Relaxed structures: amorphous SiO2/HfO2 with an oxide layer of 75% Cs and 25% Pa

Each slab has the added oxide between SiO2 below and HfO2 above. Learned potentials melted, quenched and relaxed it. DFT then relaxed only its middle, for up to 12 steps.

A slab (Cs6Hf24O104Pa2Si24), relaxed in r2SCAN:
160
Lattice="10.5 0 0 0 10.5 0 0 0 31" pbc="T T F"
O 3.967 4.629 5.473
O 3.258 1.998 5.708
O 1.226 3.705 5.764
O 4.621 7.228 5.805
Si 2.859 3.557 6.067
O 6.643 5.344 6.135
Si 5.016 5.669 6.219
O 9.648 1.973 6.536
O 9.304 4.615 6.516
O 6.356 9.007 6.47
O 3.869 9.921 6.524
O 8.404 7.239 6.573
Si 10.417 3.417 6.746
Si 4.815 8.59 6.739
O 8.76 9.915 6.697
Si 8.084 5.656 6.9
Si 3.644 0.997 6.954
Si 7.81 8.662 7.102
Si 8.967 0.831 7.485
O 5.014 1.647 7.543
O 2.965 3.715 7.679
O 4.716 5.544 7.797
O 7.546 1.38 8.043
O 2.458 1.23 8.097
O 0.539 3.223 8.265
O 4.599 8.04 8.269
O 8.011 5.58 8.529
O 2.336 6.853 8.453
Si 2.073 2.758 8.631
Si 6.07 1.26 8.69
Si 3.93 6.607 8.695
O 7.625 8.585 8.735
O 9.85 0.458 8.779
O 5.637 10.237 9.059
O 10.43 6.488 9.253
O 0.984 8.976 9.344
Si 1.23 7.397 9.518
Si 9.036 5.828 9.732
Si 6.6 9.177 9.834
O 5.972 2.165 10.012
Si 0.107 10.204 10.036
O 2.561 3.14 10.123
O 4.103 6.075 10.207
O 9.289 4.38 10.409
O 0.856 1.027 10.69
O 5.77 8.069 10.669
O 8.323 6.755 10.83
O 1.826 7.124 11.027
O 7.373 10.032 10.969
O 9.954 9.474 11.325
Si 3.166 6.352 11.492
Si 6.003 2.448 11.597
Si 2.984 3.37 11.664
O 7.26 3.418 11.9
Si 8.813 3.895 11.872
O 4.548 3.066 11.971
O 2.765 4.922 12.133
Si 0.585 1.67 12.182
Si 5.591 7.758 12.245
O 9.876 2.773 12.292
Si 8.209 6.665 12.445
O 4.046 7.282 12.515
Si 7.056 10.286 12.547
O 6.19 1.169 12.574
O 1.997 2.449 12.564
O 6.583 6.594 12.777
O 8.835 5.198 12.87
O 5.933 9.148 13.035
Si 9.877 9.446 13.043
O 8.819 7.934 13.114
O 0.279 0.536 13.228
O 8.402 10.315 13.397
O 0.48 8.733 13.946
Cs 2.884 9.934 14.156
Cs 0.857 6.019 14.515
Cs 6.259 4.378 15.726
Cs 6.69 8.141 15.993
O 6.8 1.038 16.561
Cs 9.742 2.373 16.582
O 9.148 5.239 16.589
O 4.089 6.048 16.626
O 1.24 6.982 17.294
Hf 9.968 6.295 17.929
O 8.745 7.929 17.885
Hf 2.838 6.005 17.996
Pa 5.667 1.1 18.119
O 5.06 3.055 18.117
O 1.47 4.395 18.067
Cs 1.554 9.683 18.059
O 4.504 9.792 18.217
O 9.791 0.009 19.458
O 9.743 5.128 19.617
O 3.418 7.432 19.552
O 6.712 10.138 19.598
O 3.389 4.868 19.734
O 3.158 2.247 19.824
O 6.591 7.532 19.811
Pa 8.585 8.857 19.808
O 6.81 2.22 19.851
O 10.219 2.577 19.883
Hf 1.544 3.602 19.888
O 6.733 4.766 19.877
O 10.341 7.61 19.852
Hf 4.989 8.727 19.945
Hf 4.997 3.675 20.181
Hf 8.44 3.719 20.348
O 1.492 10.44 21.082
O 4.767 10.391 21.133
Hf 10.247 0.987 21.242
O 1.414 5.073 21.242
Hf 6.747 0.905 21.416
Hf 3.052 1.04 21.444
Hf 6.698 6.216 21.4
Hf 3.161 6.337 21.358
Hf 10.271 6.335 21.39
O 4.94 5.145 21.643
O 8.459 10.314 21.593
O 8.416 2.325 21.842
O 1.448 2.388 21.847
O 5.016 2.379 21.806
O 8.453 5.055 21.792
O 8.445 7.578 21.758
O 4.885 7.686 21.798
O 1.508 7.471 21.915
O 3.202 1.206 23.497
O 6.699 1.208 23.495
O 10.198 1.206 23.492
O 3.202 6.456 23.496
O 6.695 6.457 23.497
O 10.2 6.455 23.493
O 3.203 3.733 23.688
O 6.697 3.734 23.69
O 10.202 3.731 23.688
O 3.203 8.983 23.689
O 6.698 8.985 23.687
O 10.2 8.983 23.688
Hf 1.452 2.617 23.976
Hf 4.95 2.616 23.98
Hf 8.449 2.617 23.977
Hf 1.45 7.869 23.974
Hf 4.951 7.866 23.978
Hf 8.449 7.868 23.977
Hf 3.202 5.203 25.079
Hf 6.699 5.202 25.081
Hf 10.202 5.203 25.076
Hf 3.203 10.452 25.08
Hf 6.701 10.454 25.079
Hf 10.201 10.455 25.077
O 1.447 1.248 25.45
O 1.448 6.497 25.446
O 8.452 6.494 25.447
O 4.954 1.247 25.456
O 8.452 1.247 25.452
O 1.453 4.055 25.503
O 4.949 4.053 25.511
O 8.45 4.053 25.503
O 4.95 6.496 25.453
O 1.453 9.307 25.501
O 4.951 9.304 25.506
O 8.449 9.305 25.503

A slab (Cs6Hf24O104Pa2Si24), relaxed in r2SCAN:
160
Lattice="10.5 0 0 0 10.5 0 0 0 31" pbc="T T F"
O 2.502 4.258 5.424
O 5.231 5.897 5.646
O 10.445 3.09 5.842
Si 3.899 4.96 6.073
O 7.493 2.953 6.268
O 7.966 6.501 6.303
Si 1.437 3.488 6.437
O 4.702 3.563 6.401
Si 9.06 3.06 6.783
Si 6.396 6.218 6.79
O 0.376 6.528 6.816
O 3.147 6.063 7.046
O 2.119 2.193 7.101
Si 6.14 3.351 7.15
Si 9.309 6.097 7.186
O 9.16 4.525 7.427
O 5.918 7.503 7.646
O 6.425 4.864 7.727
Si 1.668 5.991 7.736
O 9.197 1.808 7.816
O 1.319 4.409 7.797
O 5.834 2.175 8.22
O 5.696 10.062 8.384
O 3.481 0.656 8.466
O 9.209 6.753 8.634
Si 2.323 1.757 8.653
Si 6.169 8.598 8.805
Si 5.029 0.92 8.884
O 7.749 8.847 8.996
O 0.892 1.212 9.175
O 1.892 6.64 9.216
Si 9.854 1.72 9.298
Si 8.88 7.91 9.659
O 2.913 2.702 9.86
O 5.411 8.077 10.123
O 10.131 8.823 10.062
O 9.07 0.635 10.205
O 9.828 3.076 10.235
O 5.042 1.258 10.473
Cs 7.132 3.973 10.508
Si 1.719 6.202 10.771
O 0.504 5.187 10.857
O 8.261 7.173 10.958
Si 3.813 2.145 11.121
Si 9.844 10.042 11.142
O 3.031 5.407 11.246
O 0.767 0.068 11.638
Si 10.281 3.951 11.61
O 5.484 5.936 11.69
O 1.534 7.506 11.712
Si 5.378 7.568 11.662
O 4.555 3.406 11.811
O 3.061 1.198 12.17
Si 4.255 4.972 12.189
O 8.928 9.356 12.293
O 4.005 7.953 12.352
Si 8.107 7.961 12.386
O 9.095 4.652 12.451
O 6.529 8.313 12.504
O 0.664 3.129 12.67
Si 1.814 0.361 12.823
Si 2.513 7.931 12.944
O 9.123 1.54 13.19
O 2.281 9.442 13.428
O 8.578 7.025 13.56
O 4.023 5.042 13.741
Si 10.403 2.154 13.867
Si 8.525 5.369 13.878
Cs 6.519 2.074 13.994
O 1.181 1.095 14.082
O 7.098 4.779 14.116
O 2.295 6.943 14.175
Si 3.034 5.638 14.908
O 9.566 5.41 15.116
O 1.981 4.513 15.278
O 10.201 2.716 15.366
Cs 10.355 8.581 15.896
O 3.931 6.23 16.095
Pa 0.241 4.439 16.676
Cs 7.026 6.62 17.074
Cs 2.895 1.023 17.178
Cs 8.129 1.266 17.321
O 1.23 6.247 17.393
Pa 3.069 7.139 17.944
O 8.536 9.136 17.918
O 1.462 3.455 18.032
O 1.88 8.851 18.037
O 9.079 4.262 18.087
O 4.73 8.337 18.12
O 3.501 5.169 19.626
O 10.409 0.026 19.694
O 6.696 10.375 19.715
O 6.763 2.592 19.792
O 6.693 5.102 19.815
Hf 8.561 9.164 19.8
O 3.351 10.315 19.843
O 3.471 2.573 19.869
O 6.87 7.839 19.909
O 10.327 7.91 19.895
Hf 1.76 3.713 20.02
Hf 8.438 3.834 19.985
O 3.156 7.789 20.045
O 10.327 2.885 20.059
Hf 5.118 9.125 20.094
Hf 1.489 9.255 20.1
Hf 5.102 3.905 20.313
O 1.406 5.411 21.095
O 8.789 5.398 21.162
O 8.581 0.132 21.431
Hf 3.361 1.16 21.411
Hf 6.829 1.182 21.355
Hf 10.292 1.287 21.352
Hf 6.864 6.518 21.366
Hf 3.289 6.422 21.453
Hf 10.309 6.713 21.462
O 1.55 0.146 21.628
O 5.096 0.061 21.663
O 5.026 5.308 21.737
O 8.475 2.646 21.812
O 1.699 2.656 21.808
O 5.061 7.823 21.774
O 5.103 2.61 21.871
O 8.548 7.825 21.889
O 1.551 7.889 21.9
O 3.315 1.46 23.518
O 6.817 1.462 23.517
O 10.318 1.46 23.518
O 3.316 6.71 23.521
O 6.82 6.711 23.52
O 10.319 6.71 23.52
O 3.322 3.986 23.714
O 6.823 3.989 23.712
O 10.323 3.987 23.714
O 3.321 9.236 23.714
O 6.822 9.237 23.711
O 10.322 9.236 23.714
Hf 1.571 2.872 24.004
Hf 5.072 2.873 24.001
Hf 8.572 2.874 24.002
Hf 1.571 8.122 24.005
Hf 5.071 8.124 24.003
Hf 8.571 8.123 24.004
Hf 3.322 0.209 25.102
Hf 6.822 0.209 25.1
Hf 10.322 0.209 25.102
Hf 3.324 5.457 25.104
Hf 6.823 5.458 25.103
Hf 10.324 5.458 25.104
O 1.568 1.502 25.477
O 5.069 1.503 25.473
O 8.569 1.503 25.473
O 1.574 4.31 25.529
O 5.074 4.311 25.528
O 8.573 4.311 25.527
O 1.569 6.752 25.479
O 5.069 6.752 25.475
O 8.571 6.753 25.477
O 1.572 9.56 25.528
O 5.073 9.562 25.527
O 8.572 9.561 25.527

A slab (Cs6Hf24O104Pa2Si24), relaxed in r2SCAN:
160
Lattice="10.5 0 0 0 10.5 0 0 0 30" pbc="T T F"
O 4.016 4.548 5.191
O 1.372 5.433 5.31
O 9.2 5.596 5.263
O 5.059 8.904 5.272
O 6.581 5.103 5.397
O 3.246 7.139 5.37
O 7.426 7.683 5.436
O 7.062 10.428 5.509
O 5.934 2.507 5.555
O 2.529 9.743 5.649
O 8.515 2.015 5.658
O 0.161 3.307 5.831
Si 2.9 5.617 5.778
Si 7.759 6.128 5.845
Si 5.436 4.038 5.862
Si 3.629 8.592 5.942
Si 6.535 8.962 5.938
O 0.315 0.647 5.961
Si 0.003 4.905 5.984
Si 7.073 1.446 6.088
Si 9.963 1.967 6.361
Si 1.467 10.311 6.734
O 2.956 5.472 7.404
O 5.168 4.098 7.478
O 7.894 6.068 7.456
O 0.84 8.974 7.452
O 10.377 5.223 7.583
O 3.792 8.636 7.578
O 6.391 8.9 7.577
O 7.075 1.338 7.707
O 2.117 0.875 7.808
O 5.305 6.587 7.937
O 9.82 1.981 7.981
Si 4.356 5.309 8.202
O 4.625 1.343 8.286
Si 5.158 8.145 8.319
Si 9.157 5.873 8.436
Si 6.05 1.788 8.878
O 9.587 7.381 8.921
Si 0.227 8.552 8.864
Si 2.983 0.959 9.256
Si 10.34 1.144 9.329
O 10.14 9.983 9.351
O 6.488 3.278 9.467
O 3.954 5.019 9.737
O 8.596 5.026 9.707
O 1.388 7.843 9.754
O 5.601 8.714 9.846
O 1.327 1.518 9.878
O 3.023 9.863 9.89
O 6.39 0.85 10.139
Si 7.178 4.426 10.348
O 9.217 1.469 10.482
O 3.675 1.727 10.61
O 6.212 5.764 10.601
Si 2.603 8.475 10.63
Si 6.093 9.948 10.825
O 3.752 7.308 10.865
Si 4.587 5.856 11.004
O 7.636 9.741 11.485
Si 8.788 0.466 11.694
Cs 1.494 3.788 11.705
O 7.568 3.892 11.801
O 4.914 10.238 11.955
Si 3.859 1.044 12.076
Cs 8.836 7.06 12.113
O 1.884 8.694 12.084
O 10.163 10.238 12.243
O 4.388 5.224 12.44
O 2.335 0.641 12.594
O 8.161 1.445 12.821
Si 1.198 9.977 12.869
Si 8.144 3.089 13.115
O 4.37 2.092 13.181
O 9.567 3.63 13.519
O 6.942 3.252 14.22
Pa 4.923 3.931 14.352
O 1.041 9.721 14.409
Cs 3.332 7.592 14.704
O 3.084 4.323 14.777
O 5.862 5.828 15.127
Cs 9.028 0.275 15.429
Cs 0.086 5.296 15.52
Cs 2.324 1.441 15.689
O 4.843 2.978 16.585
Hf 6.606 6.394 16.789
O 7.973 7.942 16.819
O 0.819 7.908 16.885
O 7.941 4.868 17.103
O 5.173 7.787 17.132
O 10.166 2.767 17.427
Hf 4.858 3.374 18.415
Hf 8.565 3.576 18.372
O 5.697 5.219 18.389
Hf 8.122 8.826 18.525
O 9.857 10.064 18.481
O 10.202 4.947 18.64
O 2.994 7.091 18.571
Pa 1.175 8.393 18.643
O 6.364 10.009 18.571
O 2.868 4.118 18.665
O 3.11 9.713 18.653
Hf 0.973 3.334 18.911
Hf 4.728 8.369 18.892
O 6.855 2.472 19.001
O 6.795 7.532 19.366
O 9.512 7.624 19.407
O 1.497 1.508 19.494
O 4.464 1.728 19.671
O 9.653 2.505 19.931
Hf 6.33 0.751 20.076
Hf 2.979 5.756 20.109
Hf 3.03 0.444 20.219
Hf 10.064 0.617 20.189
Hf 6.248 5.831 20.25
Hf 10.024 5.956 20.294
O 1.297 6.97 20.388
O 8.144 4.909 20.475
O 4.582 7.034 20.479
O 8.173 10.252 20.568
O 1.191 4.458 20.7
O 4.699 4.48 20.692
O 1.192 9.81 20.692
O 4.789 9.863 20.708
O 2.948 0.521 22.349
O 6.451 0.519 22.346
O 2.949 5.768 22.337
O 6.451 5.769 22.337
O 9.949 5.768 22.336
O 9.947 0.52 22.352
O 2.949 3.24 22.536
O 6.446 3.241 22.537
O 9.947 3.241 22.538
O 2.949 8.494 22.541
O 6.447 8.493 22.54
O 9.949 8.493 22.541
Hf 1.199 4.355 22.818
Hf 4.698 4.354 22.82
Hf 8.197 4.355 22.819
Hf 1.199 9.608 22.833
Hf 4.699 9.606 22.831
Hf 8.198 9.607 22.832
Hf 2.948 1.771 23.931
Hf 6.448 1.769 23.93
Hf 9.947 1.773 23.932
Hf 2.948 7.016 23.923
Hf 6.447 7.016 23.923
Hf 9.948 7.015 23.923
O 1.199 0.474 24.308
O 4.702 0.472 24.305
O 8.196 0.474 24.308
O 1.198 2.916 24.348
O 8.196 2.916 24.349
O 1.198 5.72 24.293
O 4.699 5.72 24.294
O 8.201 5.721 24.293
O 4.696 2.914 24.351
O 1.198 8.16 24.352
O 4.697 8.16 24.353
O 8.196 8.161 24.352

A slab (Cs6Hf24O104Pa2Si24), relaxed in r2SCAN:
160
Lattice="10.5 0 0 0 10.5 0 0 0 31" pbc="T T F"
O 4.233 2.712 5.534
O 6.726 3.791 5.464
O 1.91 1.123 5.923
O 9.252 4.657 5.96
Si 5.255 3.833 6.149
O 4.84 5.424 6.128
O 0.233 6.815 6.277
O 0.331 9.541 6.299
Si 3.357 1.663 6.45
Si 7.985 3.82 6.492
O 4.16 0.255 6.678
O 8.288 2.269 6.811
O 8.543 8.26 6.753
Si 10.364 5.351 6.915
Si 10.164 8.204 6.912
Si 1.011 0.326 7.025
O 1.026 4.237 7.058
O 6.202 9.382 7.152
O 4.175 7.852 7.284
Si 4.406 6.244 7.494
Si 4.647 9.438 7.531
O 10.489 1.35 7.73
O 2.946 2.609 7.731
O 5.408 3.419 7.746
Si 7.622 9.087 7.806
O 7.623 4.59 7.882
O 3.037 5.492 7.884
Si 8.918 1.454 8.049
Si 2.288 4.052 8.059
O 8.337 10.475 8.142
O 1.908 10.267 8.249
O 9.9 5.67 8.448
O 10.433 8.205 8.526
Si 6.268 4.406 8.735
O 5.475 5.844 8.702
O 4.267 9.809 9.072
O 7.386 8.302 9.191
O 8.599 2.178 9.446
Si 10.288 6.881 9.454
Si 2.823 10.381 9.569
O 2.062 4.153 9.682
O 6.529 3.659 10.167
O 1.163 6.552 10.249
O 2.867 1.383 10.286
Si 7.567 2.462 10.631
O 9.091 7.055 10.579
Si 2.231 5.411 10.735
Si 7.624 7.781 10.678
O 3.759 6.056 10.777
O 1.958 9.804 10.869
O 6.849 1.079 11.091
O 6.395 6.784 11.075
O 0.248 1.483 11.207
Si 1.739 0.876 11.406
O 7.567 9.004 11.706
Si 4.981 6.448 11.789
O 8.528 2.921 11.872
O 1.972 4.85 12.216
Si 7.303 10.491 12.336
Si 9.633 1.807 12.364
O 8.855 0.438 12.69
Cs 4.741 2.444 12.809
O 2.124 1.165 12.94
O 5.268 5.281 12.938
O 4.487 7.505 12.961
O 6.309 0.111 13.529
O 10.345 2.348 13.691
Si 1.798 4.97 13.868
Si 4.602 6.286 14.135
Si 1.355 1.948 14.247
O 0.447 5.609 14.303
O 2.094 3.409 14.378
O 3.125 5.737 14.498
Cs 8.471 4.648 14.983
Cs 10.011 8.537 15.003
Cs 3.984 9.736 15.261
O 5.529 6.54 15.375
O 1.411 1.006 15.477
O 1.923 8.104 16.54
O 7.338 8.411 16.989
Cs 7.275 0.76 17.405
Cs 2.107 3.075 17.506
Pa 6.245 6.966 17.627
O 8.045 5.606 17.956
Pa 2.422 7.121 18.099
O 4.493 8.5 18.118
O 4.545 5.723 18.155
O 0.736 5.773 18.287
Hf 9.465 5.326 19.348
O 8.57 3.386 19.652
O 1.186 8.004 19.708
O 8.703 0.213 19.878
O 3.471 0.329 19.888
O 5.939 0.287 19.948
O 6.13 7.219 19.908
O 9.018 7.341 19.89
O 0.691 0.339 19.998
O 0.556 3.616 19.96
O 5.882 3.632 20.01
O 3.395 3.678 19.954
O 3.507 7.133 20.066
Hf 4.645 9.07 20.184
Hf 4.659 5.343 20.32
Hf 9.969 9.081 20.338
Hf 9.886 1.964 20.408
Hf 4.594 1.99 20.471
O 8.459 5.379 21.262
Hf 7.343 3.69 21.404
Hf 7.475 7.187 21.449
Hf 7.305 0.187 21.478
Hf 2.089 0.256 21.476
Hf 1.924 3.827 21.468
Hf 2.031 7.227 21.542
O 3.218 9.028 21.659
O 3.165 2 21.834
O 8.443 1.958 21.803
O 3.239 5.439 21.761
O 8.482 8.986 21.758
O 6.001 5.494 21.907
O 0.749 5.604 21.879
O 5.949 8.981 21.852
O 5.928 1.937 21.973
O 0.672 2.01 21.987
O 0.669 8.989 21.978
O 1.85 0.244 23.606
O 7.1 0.249 23.604
O 1.855 3.753 23.609
O 7.104 3.755 23.608
O 1.852 7.243 23.61
O 7.103 7.246 23.61
O 4.572 0.242 23.802
O 9.823 0.247 23.797
O 4.577 3.746 23.808
O 9.825 3.747 23.802
O 4.574 7.244 23.809
O 9.825 7.246 23.806
Hf 0.438 1.997 24.088
Hf 5.686 1.994 24.09
Hf 0.441 5.496 24.092
Hf 5.691 5.495 24.096
Hf 0.437 8.996 24.089
Hf 5.686 8.993 24.092
Hf 3.1 0.24 25.193
Hf 8.351 0.246 25.188
Hf 3.102 3.743 25.196
Hf 8.352 3.745 25.192
Hf 3.101 7.241 25.197
Hf 8.352 7.246 25.195
O 1.804 1.997 25.562
O 4.245 1.988 25.615
O 7.055 1.999 25.561
O 9.497 1.994 25.613
O 1.808 5.496 25.57
O 4.25 5.491 25.622
O 7.058 5.499 25.571
O 9.5 5.494 25.616
O 1.804 8.993 25.565
O 4.245 8.993 25.62
O 7.056 9 25.563
O 9.497 8.999 25.614

A slab (Cs6Hf24O104Pa2Si24), relaxed in r2SCAN:
160
Lattice="10.5 0 0 0 10.5 0 0 0 31" pbc="T T F"
O 2.177 1.953 5.28
O 4.917 3.121 5.542
O 10.025 1.533 5.698
O 7.594 2.522 5.794
O 1.139 9.95 5.8
O 7.888 10.375 5.927
Si 1.027 1.058 6.058
Si 3.613 2.255 6.053
O 4.228 0.771 6.227
Si 8.544 1.323 6.343
O 7.317 7.693 6.324
Si 6.32 3.353 6.379
O 6.665 4.953 6.386
O 0.892 7.412 6.539
O 9.104 5.886 6.66
O 3.289 8.769 6.678
Si 1.653 8.799 6.847
O 0.946 4.78 6.881
Si 7.343 9.203 6.927
Si 7.544 6.204 6.967
Si 0.102 6.146 7.188
Si 4.272 9.977 7.196
O 5.803 9.532 7.319
O 3.107 3.1 7.353
O 1.308 1.248 7.664
O 6.145 2.661 7.857
Si 2.081 4.221 7.888
O 8.712 1.345 7.987
O 3.034 5.487 8.244
O 8.376 9.32 8.207
O 1.35 9.315 8.389
O 7.179 6.339 8.545
O 3.615 0.023 8.581
Si 2.012 0.276 8.775
O 10.498 6.438 8.768
Si 8.544 0.18 9.111
O 1.49 3.799 9.343
Si 5.76 2.86 9.386
O 4.858 4.156 9.502
Si 3.993 5.483 9.525
O 4.874 6.807 9.584
Si 6.463 6.709 9.939
O 7.223 0.412 10.026
O 5.024 1.624 10.122
O 7.176 3.136 10.093
O 9.718 0.227 10.227
O 1.911 0.862 10.247
O 9.06 4.818 10.164
Si 10.051 6.077 10.287
O 6.797 8.119 10.559
Si 1.825 4.4 10.826
O 3.114 5.395 10.864
Si 7.791 4.308 10.983
O 9.456 7.39 10.994
Si 6.039 0.774 11.084
O 6.765 5.56 11.06
O 0.695 5.459 11.259
Cs 2.863 8.493 11.662
Si 2.049 1.509 11.764
O 2.181 3.164 11.768
Si 9.859 0.374 11.861
O 5.634 9.933 11.854
Si 6.383 8.48 12.124
O 0.492 1.419 12.278
O 6.242 1.864 12.294
O 8.129 3.691 12.444
O 10.291 9.419 12.416
Si 9.387 8.037 12.524
O 8.581 0.99 12.638
O 3.091 0.854 12.7
O 7.873 8.611 12.806
O 5.423 7.593 12.984
Si 7.623 2.244 13.054
O 9.927 7.063 13.624
Cs 4.224 3.246 14.097
O 7.357 2.433 14.615
Cs 7.449 6.239 15.073
Cs 1.407 8.244 15.333
Cs 0.531 2.949 15.417
Cs 5.783 9.464 15.61
O 3.94 0.984 16.425
O 5.713 4.033 16.638
O 8.493 0.872 16.751
O 8.776 4.157 16.848
Pa 7.284 2.657 16.921
O 1.057 0.873 17.417
O 3.061 4.751 17.503
O 3.33 8.805 17.501
O 10.23 8.828 17.494
Hf 9.791 0.17 18.025
Pa 3.071 0.414 18.046
O 0.188 6.07 17.951
Hf 4.878 4.358 18.442
O 6.306 1.978 18.643
Hf 9.063 4.963 18.778
Hf 1.7 5.072 18.824
O 3.728 2.634 18.851
O 0.203 3.679 18.905
O 7.122 4.274 18.879
O 4.663 6.265 19.043
Hf 10.473 7.83 19.252
Hf 3.615 7.928 19.318
O 4.806 9.685 19.346
O 1.858 9.503 19.504
O 8.985 1.658 19.634
O 9.165 9.505 19.59
O 8.938 6.698 19.683
O 1.875 6.891 19.658
O 1.717 1.534 20.228
Hf 7.136 2.812 20.412
Hf 0.031 2.595 20.654
O 5.237 3.754 20.683
Hf 3.406 2.603 20.799
O 8.87 4.029 20.782
O 1.948 4.141 20.78
O 6.892 0.85 21.199
Hf 5.348 9.946 21.224
Hf 1.627 10.194 21.341
Hf 8.601 10.177 21.309
O 3.731 8.449 21.395
O 0.231 8.521 21.423
O 3.716 0.719 21.47
O 7.076 8.722 21.505
O 10.375 0.706 21.68
O 7.093 5.875 22.347
O 0.095 5.866 22.37
O 3.624 5.883 22.369
O 7.095 3.326 22.546
O 0.13 3.334 22.581
O 3.591 3.419 22.657
Hf 1.859 4.945 22.812
Hf 5.359 4.895 22.788
Hf 8.836 4.91 22.786
O 1.841 9.325 23.192
O 5.343 9.324 23.186
O 8.855 9.321 23.191
Hf 0.113 7.787 23.39
Hf 3.613 7.79 23.389
Hf 7.117 7.788 23.388
O 1.846 1.395 23.868
O 5.351 1.397 23.857
O 8.846 1.391 23.871
O 1.862 6.802 23.887
O 5.363 6.804 23.886
O 8.861 6.798 23.896
Hf 0.091 2.494 24.416
Hf 3.593 2.496 24.405
Hf 7.094 2.496 24.417
O 1.851 3.832 24.571
O 5.35 3.832 24.573
O 8.852 3.828 24.589
Hf 1.848 10.227 24.997
Hf 5.349 10.232 24.992
Hf 8.852 10.224 24.999
O 0.103 8.973 25.135
O 3.602 8.977 25.129
O 7.102 8.979 25.126
O 0.098 0.914 25.717
O 3.604 0.918 25.709
O 7.092 0.917 25.717

A slab (Cs6Hf24O104Pa2Si24), relaxed in r2SCAN:
160
Lattice="10.5 0 0 0 10.5 0 0 0 30" pbc="T T F"
O 7.251 0.693 5.116
O 0.292 7.362 5.147
O 4.544 0.043 5.2
O 9.718 9.804 5.232
O 3.735 7.748 5.341
O 1.915 9.595 5.272
O 5.562 2.706 5.59
O 0.119 4.393 5.565
Si 0.486 8.895 5.716
Si 3.477 9.357 5.722
Si 8.717 0.44 5.848
Si 5.759 1.071 5.753
O 9.642 1.796 5.846
O 4.323 5.068 5.846
Si 0.344 5.976 6.043
Si 3.5 6.407 6.303
Si 5.507 4.121 6.462
O 1.92 6.02 6.521
Si 10.071 3.192 6.559
O 6.832 5.11 6.593
O 9.479 6.137 6.973
O 5.866 0.78 7.349
O 8.721 3.647 7.324
O 8.28 10.356 7.32
O 0.529 8.757 7.351
O 3.595 9.379 7.35
Si 8.234 5.179 7.461
O 4.152 6.838 7.73
O 6.113 8.684 7.736
O 0.654 3.058 7.775
O 5.189 3.599 7.97
Si 6.819 10.139 8.003
Si 4.563 8.34 8.154
O 0.574 0.648 8.347
Si 0.458 9.596 8.723
O 7.966 6.079 8.797
Si 0.929 2.058 9.035
Si 5.67 3.738 9.496
O 9.624 9.162 9.525
O 6.891 10.248 9.622
O 2.451 1.966 9.657
Cs 1.786 5.837 9.675
O 4.251 8.354 9.686
O 7.177 4.156 9.755
O 1.636 9.135 9.75
O 10.434 2.483 10.211
O 4.662 4.811 10.219
O 5.677 2.344 10.339
Si 7.96 5.589 10.386
O 9.318 4.758 10.856
O 8.733 7.045 10.949
O 3.99 10.462 10.931
Si 2.992 1.21 11.04
Si 9.316 8.49 10.97
Si 6.826 9.907 11.198
Si 4.233 8.644 11.277
Si 9.657 3.275 11.405
Si 1.556 9.398 11.358
Si 6.658 2.231 11.644
O 8.229 2.488 11.59
Si 5.084 5.616 11.596
O 6.708 5.768 11.563
O 1.59 0.497 11.667
O 4.274 6.967 11.715
O 8.289 9.468 11.732
O 5.769 8.866 11.804
O 0.195 8.662 11.882
O 3.505 2.382 12.024
O 6.56 0.698 12.079
O 2.771 8.697 12.125
O 10.421 3.303 12.784
O 4.411 4.751 12.832
O 6.019 2.92 12.973
Si 4.391 3.141 13.19
Cs 1.711 5.536 13.449
Cs 9.739 0.712 13.711
Cs 8.321 5.268 14.192
O 3.839 2.725 14.617
Cs 6.205 0.165 14.816
Cs 2.046 8.895 15.414
O 8.541 9.02 16.106
O 1.366 6.276 16.184
O 8.894 1.252 16.279
O 1.427 3.503 16.526
O 4.36 0.544 16.588
Hf 3.187 2.194 16.595
O 1.439 0.942 16.797
O 8.946 4.177 16.866
Hf 10.173 2.556 16.995
O 4.102 3.944 17.163
Pa 8.438 10.041 17.684
Pa 1.464 5.372 17.843
O 6.394 8.978 18.006
O 10.437 9.22 18.248
O 10.069 6.479 18.35
O 3.327 6.607 18.295
O 6.643 1.067 18.355
O 6.653 5.966 18.381
O 3.053 9.371 18.414
Hf 4.883 10.351 18.456
O 10.021 1.274 18.583
O 3.213 1.577 18.56
Hf 4.72 5.094 18.636
Hf 8.549 5.138 18.599
Hf 1.43 0.066 18.708
O 0.025 3.855 18.84
O 2.794 4.265 19.342
O 8.144 3.474 19.685
Hf 6.593 7.669 19.7
O 8.337 8.728 19.68
O 5.205 3.482 19.785
Hf 3.117 7.844 19.948
Hf 10.21 7.842 19.891
Hf 6.682 2.084 20.017
O 4.941 8.805 20.023
Hf 9.939 2.464 20.185
Hf 3.348 2.652 20.203
O 1.397 9.021 20.222
O 1.402 6.484 20.267
O 4.901 1.013 20.4
O 1.388 1.468 20.389
O 4.888 6.318 20.388
O 8.447 6.294 20.383
O 8.427 1.112 20.5
O 3.162 4.543 22.022
O 6.661 4.54 22.02
O 10.158 4.543 22.023
O 3.163 9.793 22.019
O 6.66 9.79 22.021
O 10.158 9.792 22.018
O 3.162 1.819 22.215
O 6.66 1.816 22.215
O 10.16 1.819 22.214
O 3.16 7.068 22.213
O 6.66 7.065 22.215
O 10.16 7.067 22.214
Hf 1.41 0.705 22.502
Hf 4.91 0.702 22.506
Hf 8.41 0.702 22.505
Hf 1.409 5.953 22.506
Hf 4.909 5.951 22.503
Hf 8.409 5.951 22.506
Hf 3.162 3.288 23.606
Hf 6.661 3.287 23.604
Hf 10.161 3.288 23.605
Hf 3.161 8.538 23.602
Hf 6.661 8.536 23.604
Hf 10.161 8.538 23.602
O 1.41 2.14 24.03
O 4.91 2.138 24.033
O 8.411 2.138 24.031
O 1.41 4.581 23.979
O 4.911 4.579 23.977
O 8.408 4.579 23.978
O 1.41 7.391 24.03
O 4.909 7.387 24.028
O 8.41 7.388 24.031
O 1.409 9.831 23.971
O 4.91 9.829 23.978
O 8.411 9.829 23.977
